Relaxed structures: amorphous Mo78Cu17Si5

A learned potential made each cell by melting and quenching, and DFT then relaxed it at 0 K.

A cell of the glass, with its volume free (Cu18Mo81Si5), relaxed in r2SCAN:
104
Lattice="11.64 0 0 0 11.64 0 0 0 11.64" pbc="T T T"
Mo 6.052 11.506 0.084
Mo 10.32 11.44 0.202
Mo 2.9 3.557 0.319
Mo 7.828 1.92 0.364
Mo 2.196 6.042 0.44
Mo 7.718 9.521 0.361
Cu 5.402 2.603 0.808
Cu 11.168 6.213 0.906
Cu 6.454 7.102 0.986
Si 0.495 3.902 1.102
Mo 1.159 1.139 1.314
Mo 10.214 9.16 1.598
Mo 3.469 10.733 1.612
Mo 4.76 4.849 1.738
Mo 0.927 10.105 1.685
Cu 8.938 5.592 1.846
Mo 10.161 2.438 1.856
Si 7.425 3.815 2.017
Mo 4.047 7.557 1.953
Mo 8.244 11.485 2.015
Mo 1.091 7.59 2.404
Mo 5.9 9.63 2.44
Cu 8.034 7.863 2.455
Mo 5.733 0.843 2.605
Mo 3.461 1.992 2.873
Mo 2.322 5.006 2.864
Mo 10.707 0.249 3.126
Mo 6.522 6.046 3.334
Mo 11.269 4.901 3.384
Mo 8.232 1.926 3.499
Mo 0.911 2.572 3.555
Mo 10.203 7.16 3.633
Mo 2.733 8.979 3.721
Mo 1.684 11.598 3.802
Mo 5.841 3.33 3.969
Mo 8.747 9.631 3.958
Mo 11.506 9.536 4.23
Mo 8.677 4.573 4.25
Mo 3.932 6.492 4.319
Mo 4.087 10.932 4.486
Mo 5.767 8.47 4.648
Mo 6.769 11.303 4.683
Mo 3.469 3.799 4.918
Mo 1.115 7.027 4.985
Mo 10.314 2.83 5.254
Mo 8.204 7.135 5.326
Mo 9.219 0.103 5.389
Mo 5.048 1.374 5.502
Mo 1.041 4.114 5.585
Mo 6.088 5.223 5.741
Mo 2.512 1.333 5.879
Mo -0.001 0.674 5.976
Mo 7.519 2.626 6.054
Mo 10.678 5.9 6.19
Mo 10.463 8.539 6.329
Mo 1.495 10.155 6.282
Mo 3.447 8.471 6.381
Mo 7.592 9.615 6.455
Mo 3.601 5.841 6.808
Mo 4.876 10.418 7.022
Mo 8.403 4.844 7.124
Mo 6.149 7.53 7.152
Cu 2.78 3.38 7.438
Mo 5.378 3.359 7.411
Mo 6.924 0.525 7.544
Cu 1.145 7.602 7.459
Mo 9.454 1.826 7.704
Cu 0.539 2.524 7.727
Mo 9.4 10.607 7.802
Cu 1.09 5.198 7.899
Cu 4.257 1.13 7.997
Mo 8.757 7.702 8.168
Mo 1.947 0.352 8.412
Cu 0.041 9.475 8.586
Mo 10.435 4.099 8.672
Mo 6.037 5.437 8.714
Cu 2.402 9.435 8.744
Mo 4.268 7.765 8.945
Mo 11.145 0.378 9.079
Mo 6.697 9.89 9.073
Mo 7.716 3.119 9.333
Cu 3.21 5.001 9.318
Mo 10.919 6.68 9.359
Cu 2.965 2.517 9.564
Si 8.54 5.566 9.558
Si 1.862 6.964 9.598
Cu 4.198 10.813 9.678
Cu 5.772 1.421 9.778
Mo 8.254 0.196 9.899
Mo 6.867 7.529 10.121
Mo 9.62 9.409 10.141
Cu 5.015 3.646 10.327
Cu 0.84 4.715 10.346
Si 9.801 2.042 10.437
Mo 0.633 2.156 10.721
Mo 1.564 11.053 10.804
Mo 4.55 6.287 11.094
Mo 0.207 8.464 11.182
Mo 9.87 4.297 11.306
Mo 7.074 4.856 11.447
Mo 9.054 7.183 11.449
Mo 2.67 8.678 11.383
Mo 5.124 9.098 11.466
Mo 3.548 1.009 11.562

A cell of the glass, with its volume free (Cu16Mo76Si5), relaxed in r2SCAN:
97
Lattice="11.3764 0 0 0 11.3764 0 0 0 11.3764" pbc="T T T"
Mo 1.26 10.269 0.159
Mo 6.205 0.376 0.31
Mo 9.366 0.801 0.326
Cu 9.624 7.258 0.511
Mo 0.784 7.272 0.77
Cu 7.062 7.315 0.769
Mo 10.543 2.904 1.113
Mo 3.24 5.492 1.256
Mo 5.001 2.643 1.403
Mo 10.401 9.721 1.38
Cu 2.442 2.924 1.546
Mo 3.085 8.517 1.497
Mo 0.977 0.753 1.717
Mo 3.559 0.04 1.796
Mo 5.875 9.409 1.885
Mo 0.484 4.94 1.983
Mo 8.788 5.154 2
Mo 5.991 4.806 2.106
Cu 7.942 11.08 2.196
Mo 7.75 2.307 2.283
Mo 8.428 8.585 2.504
Mo 1.09 9.442 2.858
Cu 5.787 0.609 3.05
Mo 4.575 6.985 3.033
Mo 10.155 0.772 3.059
Si 1.864 6.86 3.064
Mo 10.504 7.23 3.095
Mo 0.869 2.541 3.527
Mo 7.287 6.679 3.663
Mo 3.194 4.412 3.756
Mo 3.97 9.831 3.806
Mo 3.3 1.628 3.85
Si 5.645 2.891 3.943
Mo 9.911 3.433 3.898
Cu 7.58 4.213 4.191
Mo 10.062 10.014 4.387
Mo 7.064 10.214 4.512
Mo 0.738 5.155 4.599
Mo 8.095 1.315 4.734
Mo 1.559 11.153 4.655
Mo 5.341 5.291 5.128
Mo 9.601 5.807 5.116
Mo 0.442 8.117 5.223
Mo 5.668 8.336 5.222
Mo 2.974 7.131 5.277
Mo 8.591 8.247 5.359
Mo 4.959 0.165 5.588
Mo 10.639 1.127 5.664
Mo 1.367 2.969 5.996
Mo 4.237 2.739 6.112
Cu 6.976 3.213 6.181
Mo 3.272 9.672 6.527
Mo 10.054 3.475 6.64
Cu 8.781 10.754 6.63
Mo 7.42 5.722 6.703
Mo 2.444 0.746 6.789
Mo 2.904 4.924 6.812
Mo 0.507 5.918 6.967
Mo 0.177 10.234 7.061
Mo 4.6 7.008 7.176
Mo 10.031 7.835 7.447
Mo 6.03 10.105 7.369
Cu 6.228 1.51 7.526
Si 8.614 1.604 7.452
Cu 7.183 7.983 7.567
Mo 1.643 8.099 7.843
Cu 0.372 1.52 8.026
Mo 5.261 4.294 7.964
Si 9.603 5.39 8.132
Mo 2.893 2.795 8.743
Cu 8.542 9.591 8.672
Mo 7.669 3.806 8.777
Mo 0.458 3.973 8.761
Mo 4.571 0.099 8.89
Cu 4.035 8.731 8.873
Mo 1.876 10.786 9.047
Mo 2.985 5.931 9.324
Mo 5.933 6.469 9.278
Mo 10.359 11.24 9.385
Mo 7.558 0.533 9.531
Cu 9.756 2.394 9.463
Mo 8.513 7.098 9.619
Mo 0.079 6.509 9.65
Cu 5.564 2.293 9.811
Mo 10.907 8.908 9.869
Mo 6.307 9.226 10.068
Si 2.211 8.24 10.299
Mo 0.69 1.78 10.608
Mo 4.486 4.355 10.724
Mo 9.741 4.785 10.764
Mo 3.288 1.438 10.92
Mo 1.512 4.3 10.971
Mo 4.005 10.122 11.023
Cu 7.115 5.244 11.107
Mo 7.733 2.868 11.274
Mo 4.622 7.313 11.287
Mo 8.384 9.615 11.278

A cell of the glass, with its volume free (Cu18Mo80Si5), relaxed in r2SCAN:
103
Lattice="11.6014 0 0 0 11.6014 0 0 0 11.6014" pbc="T T T"
Mo 2.054 7.076 0.103
Mo 9.929 2.145 0.188
Mo 0.571 9.587 0.281
Mo 5.536 2.108 0.553
Mo 6.245 5.197 0.586
Mo 3.658 4.457 0.747
Mo 4.549 7.666 0.686
Cu 8.708 8.586 0.741
Mo 5.094 10.993 0.832
Mo 0.533 0.327 1.142
Mo 3.092 1.622 1.323
Mo 9.793 10.964 1.37
Mo 2.798 10.11 1.513
Mo 7.858 3.327 1.61
Mo 8.918 6.105 1.792
Mo 11.272 7.691 1.802
Cu 10.493 4.069 1.997
Mo 1.445 4.995 1.957
Mo 6.785 7.56 2.149
Cu 7.261 10.115 2.146
Cu 0.56 2.507 2.33
Mo 7.093 1.008 2.664
Mo 5.179 3.286 2.725
Mo 4.331 6.05 2.748
Mo 2.183 7.723 2.679
Mo 9.597 1.67 2.76
Cu 9.299 8.73 2.97
Mo 4.497 0.433 3.172
Cu 1.919 0.497 3.299
Si 6.856 5.148 3.259
Mo 4.915 9.032 3.294
Mo 0.087 10.005 3.27
Mo 2.724 3.125 3.518
Mo 11.312 5.988 3.686
Cu 8.944 10.91 3.892
Mo 9.169 4.111 4.168
Mo 2.704 9.84 4.169
Cu 11.559 1.141 4.284
Mo 8.623 6.733 4.404
Si 7.472 8.997 4.489
Mo 2.093 5.477 4.571
Mo 7.026 2.764 4.669
Mo 6.393 11.283 4.754
Mo 11.544 3.601 4.937
Mo 5.964 7.017 4.87
Mo 4.74 4.67 5.04
Cu 1.016 7.89 4.998
Cu 3.525 7.566 5.186
Mo 4.627 1.947 5.379
Mo 10.106 8.666 5.454
Si 10.673 11.088 5.463
Mo 9.108 1.422 5.553
Mo 2.148 1.267 5.854
Mo 7.38 5.125 6.097
Cu 1.088 10.218 6.095
Mo 3.939 10.997 6.167
Mo 10.491 6.077 6.25
Mo 2.354 3.641 6.456
Mo 5.716 9.205 6.535
Mo 8.317 10.445 6.5
Cu 2.019 6.327 7.008
Mo 9.042 3.361 7.11
Mo 7.678 7.59 7.075
Si 0.378 8.189 7.134
Mo 6.818 0.933 7.19
Mo 11.363 1.554 7.167
Mo 4.778 6.289 7.233
Mo 5.843 3.375 7.357
Cu 0.09 4.217 7.487
Mo 3.05 8.893 7.509
Mo 10.602 10.564 7.928
Mo 4.005 1.568 8.085
Mo 1.966 11.345 8.29
Mo 9.791 8.144 8.36
Cu 3.716 4.265 8.518
Mo 9.382 5.504 8.657
Mo 9.038 0.883 8.792
Mo 1.588 2.387 8.801
Mo 4.76 10.656 8.78
Mo 6.764 5.428 8.872
Mo 7.52 10.068 8.892
Mo 0.292 6.383 8.998
Mo 5.428 8.022 9.023
Si 2.836 7.081 9.194
Mo 0.848 9.034 9.419
Mo 10.76 3.154 9.571
Mo 6.036 1.009 9.83
Mo 7.895 2.906 9.876
Cu 5.451 3.659 10.09
Mo 11.457 0.431 10.213
Mo 1.927 4.768 10.183
Mo 7.723 7.417 10.241
Cu 4.486 5.895 10.282
Mo 9.686 9.977 10.401
Cu 3.476 2.573 10.513
Mo 3.312 9.372 10.523
Mo 2.632 0.218 10.623
Mo 10.503 7.393 10.934
Mo 8.778 4.892 11.182
Mo 6.522 9.494 11.154
Mo 11.353 5.013 11.436
Cu 1.102 2.648 11.477
Mo 7.932 0.399 11.573

A cell of the glass, with its volume free (Cu16Mo76Si5), relaxed in r2SCAN:
97
Lattice="11.3737 0 0 0 11.3737 0 0 0 11.3737" pbc="T T T"
Cu 6.142 2.114 0.082
Mo 10.189 8.155 0.456
Mo 9.611 10.796 0.618
Cu 2.469 0.66 0.783
Cu 6.425 6.589 0.831
Mo 8.528 1.802 0.951
Mo 4.936 -0.001 1.197
Mo 7.038 4.157 1.41
Mo 10.443 3.421 1.479
Mo 0.114 0.938 1.613
Cu 2.142 3.043 1.559
Mo 0.75 9.785 1.577
Cu 4.527 3.091 1.675
Mo 9.15 5.777 1.727
Mo 0.982 5.348 1.792
Mo 8.114 8.188 1.909
Mo 2.454 7.656 2.023
Mo 4.12 5.735 2.144
Mo 5.168 8.552 2.12
Cu 7.346 10.595 2.209
Mo 2.872 10.302 2.733
Mo 6.476 1.636 2.792
Mo 10.99 7.493 3.027
Mo 9.381 1.067 3.241
Cu 6.532 6.304 3.224
Mo 9.843 9.861 3.191
Mo 3.23 1.414 3.287
Cu 0.755 2.656 3.519
Mo 8.478 4.01 3.569
Mo 5.161 10.66 3.79
Mo 5.727 3.827 3.868
Mo 3.024 4 3.903
Mo 11.039 5.005 3.97
Mo 0.599 0.132 4.359
Mo 1.939 6.338 4.412
Mo 8.908 6.841 4.408
Mo 4.068 8.242 4.354
Mo 7.01 8.616 4.513
Mo 1.25 8.928 4.471
Mo 7.451 11.169 4.804
Cu 10.403 2.449 5.112
Cu 4.543 5.85 5.063
Mo 5.034 1.405 5.255
Mo 7.723 2.456 5.382
Si 2.825 10.849 5.608
Mo 2.403 2.257 5.702
Mo 7.014 5.438 5.681
Mo 9.92 8.832 5.727
Mo 9.671 0.109 5.96
Mo 9.43 4.71 6.098
Mo 0.64 4.043 6.249
Si 2.853 5.195 6.535
Mo 0.191 6.902 6.506
Mo 5.137 3.66 6.595
Mo 3.053 7.901 6.618
Mo 5.141 10.14 6.602
Mo 5.865 7.585 6.695
Cu 7.74 9.65 6.926
Mo 0.61 9.649 7.035
Mo 0.739 0.942 7.259
Mo 6.753 0.998 7.284
Mo 8.559 7.222 7.537
Mo 9.594 2.162 7.623
Mo 3.919 1.249 7.728
Si 7.577 3.554 7.691
Mo 2.671 10.394 8.313
Mo 2.732 3.391 8.37
Mo 9.727 10.701 8.408
Si 0.275 3.072 8.524
Mo 9.918 5 8.517
Cu 6.696 5.434 8.503
Mo 4.156 6.082 8.528
Mo 1.213 5.513 8.721
Mo 10.66 7.779 8.933
Mo 2.093 7.92 8.918
Si 4.543 8.863 8.887
Cu 6.623 10.276 8.903
Mo 5.573 3.013 9.105
Cu 6.386 7.643 9.225
Mo 7.91 1.38 9.504
Mo 1.799 1.059 9.727
Mo 4.763 0.256 9.985
Mo 8.571 9.057 10.007
Mo 0.291 10.215 10.004
Mo 10.499 1.493 10.221
Mo 8.218 3.906 10.42
Mo 8.266 6.536 10.439
Mo 3.674 2.551 10.7
Mo 0.836 3.415 10.833
Cu 5.386 4.846 10.883
Mo 10.759 5.562 10.918
Mo 2.667 5.246 11.011
Mo 4.205 7.284 11.021
Mo 3.083 9.67 11.147
Mo 1.172 7.539 11.165
Cu 7.199 11.228 11.234
Mo 6.032 9.126 11.289

A cell of the glass, with its volume free (Cu18Mo80Si5), relaxed in r2SCAN:
103
Lattice="11.6221 0 0 0 11.6221 0 0 0 11.6221" pbc="T T T"
Si 9.412 11.446 0.073
Mo 0.604 6.825 0.191
Mo 4.229 3.757 0.296
Mo 10.722 4.555 0.271
Mo 5.718 5.837 0.309
Mo 4.614 0.7 0.452
Mo 1.629 4.165 0.618
Mo 9.849 7.409 0.723
Cu 6.203 8.42 0.748
Cu 8.379 9.562 0.876
Mo 11.337 1.627 1.206
Mo 3.055 6.653 1.257
Cu 6.429 10.833 1.353
Cu 8.03 1.183 1.497
Mo 11.057 10.242 1.562
Mo 1.951 11.198 1.614
Mo 3.867 9.3 1.944
Mo 9.008 3.492 2.14
Mo 5.712 2.179 2.325
Mo 7.917 6.746 2.266
Mo 0.963 8.333 2.297
Mo 2.631 2.268 2.447
Mo 6.553 4.606 2.533
Cu 10.844 6.039 2.57
Cu 5.365 7.141 2.709
Mo 3.943 4.649 2.805
Mo 11.47 3.414 2.992
Cu 1.465 5.391 3.081
Cu 6.773 9.221 3.066
Mo 4.583 11.399 3.067
Mo 9.533 8.476 3.166
Mo 9.691 0.264 3.308
Cu 7.056 0.256 3.638
Mo 0.496 0.683 3.659
Mo 2.979 7.396 3.81
Mo 9.106 5.105 4.215
Cu 11.328 9.907 4.195
Mo 7.631 2.706 4.344
Mo 2.3 9.878 4.288
Mo 4.883 2.901 4.645
Mo 3.036 0.637 4.723
Mo 0.267 7.346 4.697
Si 8.226 10.202 4.691
Mo 1.996 3.049 4.848
Mo 4.741 5.906 4.9
Mo 4.932 9.019 4.929
Mo 7.18 7.339 4.956
Mo 10.639 2.179 5.13
Si 11.465 4.711 5.246
Cu 2.13 5.534 5.54
Mo 9.697 8.312 5.723
Mo 5.559 11.496 5.801
Mo 6.778 4.917 5.97
Mo 1.054 0.693 6.34
Mo 8.248 0.896 6.312
Mo 10.29 11 6.338
Mo 2.898 7.92 6.424
Mo 0.725 9.242 6.507
Mo 8.958 3.425 6.661
Cu 3.864 4.226 6.743
Mo 9.395 5.959 6.728
Cu 7.788 9.961 6.917
Mo 6.194 2.602 7.019
Mo 3.302 10.719 7.054
Mo 3.716 1.763 7.198
Mo 0.219 6.452 7.161
Mo 0.894 3.534 7.332
Mo 5.114 6.673 7.254
Cu 5.526 9.264 7.557
Mo 7.541 7.503 7.775
Cu 2.674 5.881 7.996
Mo 10.678 1.629 8.148
Mo 9.963 8.798 8.216
Mo 6.206 0.091 8.334
Mo 0.66 10.47 8.667
Mo 1.835 1.213 8.804
Mo 7.46 5.113 8.759
Mo 3.349 8.659 8.844
Mo 7.763 2.367 9.013
Mo 10.003 4.096 9.044
Mo 9.27 11.425 8.972
Mo 5.101 4.393 9.085
Mo 0.981 7.841 9.16
Mo 2.702 3.616 9.448
Cu 7.591 9.61 9.354
Mo 4.719 1.784 9.654
Mo 0.713 5.232 9.652
Mo 10.026 6.596 9.652
Cu 5.559 7.275 9.683
Si 0.273 2.773 10.294
Mo 3.152 11.032 10.263
Mo 3.187 6.14 10.448
Cu 5.529 9.949 10.449
Mo 7.939 7.484 10.634
Mo 0.113 0.18 10.718
Mo 7.094 0.352 10.72
Mo 10.518 9.258 10.678
Mo 9.416 2.216 10.987
Mo 8.195 5.014 11.347
Si 4.098 8.368 11.251
Mo 1.638 9.272 11.318
Mo 2.332 1.701 11.453
Mo 6.673 2.974 11.531

A cell of the glass, with its volume free (Cu16Mo76Si5), relaxed in r2SCAN:
97
Lattice="11.3764 0 0 0 11.3764 0 0 0 11.3764" pbc="T T T"
Mo 4.552 7.921 0.183
Mo 2.407 1.501 0.271
Cu 10.939 1.774 0.403
Mo 8.295 9.384 0.434
Mo 3.686 4.173 0.505
Mo 11.019 8.654 0.694
Mo 6.216 3.543 0.794
Mo 3.961 10.708 0.767
Mo 2.197 8.56 0.913
Mo 8.534 2.603 1.385
Mo 5.81 6.358 1.42
Cu 8.935 7.015 1.42
Mo 6.703 0.429 1.516
Mo 0.779 11.037 1.521
Mo 9.511 11.262 1.644
Cu 6.128 9.368 1.716
Mo 9.933 4.57 1.788
Mo 1.443 3.972 1.898
Mo 4.223 1.758 2.084
Mo 3.03 6.321 2.347
Mo 0.299 6.606 2.307
Si 10.707 2.207 2.785
Mo 7.335 5.141 2.813
Mo 4.61 4.211 3.017
Mo 2.854 10.99 3.049
Mo 4.202 8.583 3.075
Mo 10.047 8.941 3.064
Mo 6.489 2.318 3.339
Mo 7.332 7.862 3.35
Mo 1.323 8.81 3.355
Mo 1.762 1.985 3.512
Cu 8.767 1.213 3.76
Cu 9.468 6.33 3.78
Cu 7.793 10.446 3.793
Mo 5.255 10.974 3.951
Mo 0.105 4.514 4.058
Mo 11.094 11.265 4.073
Mo 8.796 3.76 4.33
Cu 2.659 4.423 4.41
Mo 5.131 6.353 4.522
Mo 2.469 6.911 4.825
Mo 4.05 2.047 5.009
Si 11.26 7.051 4.968
Cu 2.167 0.147 5.404
Mo 6.036 4.013 5.351
Mo 6.042 8.518 5.409
Mo 8.994 8.675 5.389
Mo 10.419 2.323 5.514
Mo 3.395 9.19 5.582
Mo 7.778 6.068 5.748
Mo 0.493 9.403 5.712
Mo 6.983 1.556 5.785
Cu 1.474 3.001 5.827
Mo 9.406 11.292 6.101
Cu 10.172 5.02 6.305
Cu 1.227 5.312 6.445
Cu 7.106 10.467 6.367
Si 4.655 0.081 6.574
Mo 3.873 4.646 6.738
Cu 0.372 0.619 6.884
Mo 8.196 3.387 7.156
Cu 4.311 7.239 7.165
Cu 10.473 7.428 7.237
Cu 1.735 7.676 7.279
Mo 2.681 1.715 7.435
Mo 7.774 8.047 7.516
Mo 6.333 5.472 7.799
Mo 2.195 10.283 7.801
Mo 5.135 2.702 7.872
Mo 11.324 3.153 8.01
Mo 5.367 9.517 8.082
Mo 10.759 9.925 8.062
Mo 9.509 1.233 8.332
Mo 6.654 0.781 8.362
Mo 8.92 5.583 8.555
Si 2.797 6.064 8.616
Mo 0.238 5.625 8.758
Mo 8.122 10.112 9.02
Mo 3.786 0.333 9.298
Mo 2.965 3.397 9.32
Mo 0.843 1.121 9.43
Mo 3.409 8.593 9.477
Mo 7.272 3.289 9.617
Mo 0.693 8.16 9.598
Mo 6.529 7.556 9.773
Mo 9.421 7.889 9.841
Mo 4.937 5.197 9.885
Mo 9.736 3.44 10.122
Si 1.775 10.408 10.532
Mo 10.45 10.721 10.485
Mo 5.954 10.354 10.552
Mo 0.898 3.684 10.719
Mo 8.142 0.919 10.757
Mo 5.146 1.826 10.756
Mo 7.787 5.605 10.946
Mo 10.697 5.887 11.089
Mo 2.065 6.217 11.061
